Relaxed point defects in NaTeVO6 (P3)

Each is one defect in a periodic cell, named by the atoms that it adds and removes. Nearby atoms may have rearranged, and its site needn't be the most stable one. Unless it was free, the lattice is the bulk crystal's, which may come from another functional.

One O vacancy (Na8O47Te8V8), relaxed in r2SCAN+U:
71
Lattice="5.0788 8.7968 0 5.0788 -8.7968 0 0 17.5936 -10.203" pbc="T T T"
O 4.262 15.633 -9.899
O 4.525 13.042 -9.635
O 1.498 14.649 -9.619
O 6.738 14.71 -9.625
O 9.303 15.833 -9.499
O 7.109 17.535 -9.512
O 6.692 20.103 -9.513
O 4.467 21.875 -9.47
O 4.127 10.306 -9.408
O 6.752 11.242 -9.345
O 4.029 19.118 -9.237
Te 2.567 16.046 -8.851
V 5.119 14.573 -8.743
Te 5.11 11.625 -8.451
Te 7.676 16.001 -8.533
Te 5.149 20.451 -8.475
V 5.177 5.793 -8.306
V 2.57 10.131 -8.257
V 7.726 10.405 -7.844
O 3.578 14.96 -7.654
O 6.036 15.799 -7.57
O 5.644 13.18 -7.487
O 6.1 6.974 -7.446
O 3.474 11.456 -7.386
O 0.741 13.128 -7.398
O 8.63 14.739 -7.422
O 3.143 8.687 -7.342
O 6.092 19.173 -7.331
O 6.026 10.454 -7.176
O 3.065 17.727 -7.22
O 8.691 11.634 -7.114
Na 2.677 13.349 -5.962
Na 5.125 8.609 -5.871
Na 5.043 17.302 -5.941
Na 7.492 13.278 -5.849
O 6.637 2.657 -4.516
O 1.889 8.747 -4.524
O 4.079 10.379 -4.501
O 4.019 1.555 -4.395
O 4.396 4.362 -4.372
O 1.457 5.993 -4.377
O 6.533 5.992 -4.393
O 4.08 6.982 -4.412
O 9.159 6.986 -4.377
O 6.982 8.768 -4.382
O 6.682 11.434 -4.352
O 4.48 13.166 -4.385
V 2.503 10.202 -3.581
Te 5.033 2.848 -3.422
Te 7.556 7.243 -3.396
Te 2.483 7.258 -3.415
Te 5.053 11.652 -3.389
V 2.514 1.373 -3.217
V 5.011 5.786 -3.188
V 5.018 -3.017 -3.147
O 6.069 1.615 -2.399
O 8.53 2.587 -2.382
O 3.043 8.765 -2.396
O 5.968 -1.735 -2.283
O 5.646 4.329 -2.297
O 3.47 6.017 -2.258
O 8.517 5.952 -2.274
O 5.971 7.048 -2.267
O 6.013 10.375 -2.273
O 3.075 -0.094 -2.241
O 3.491 2.583 -2.247
O 0.56 4.335 -2.24
Na 4.728 8.784 -0.865
Na 5.242 0.098 -0.78
Na 7.573 4.122 -0.809
Na 2.593 4.145 -0.686
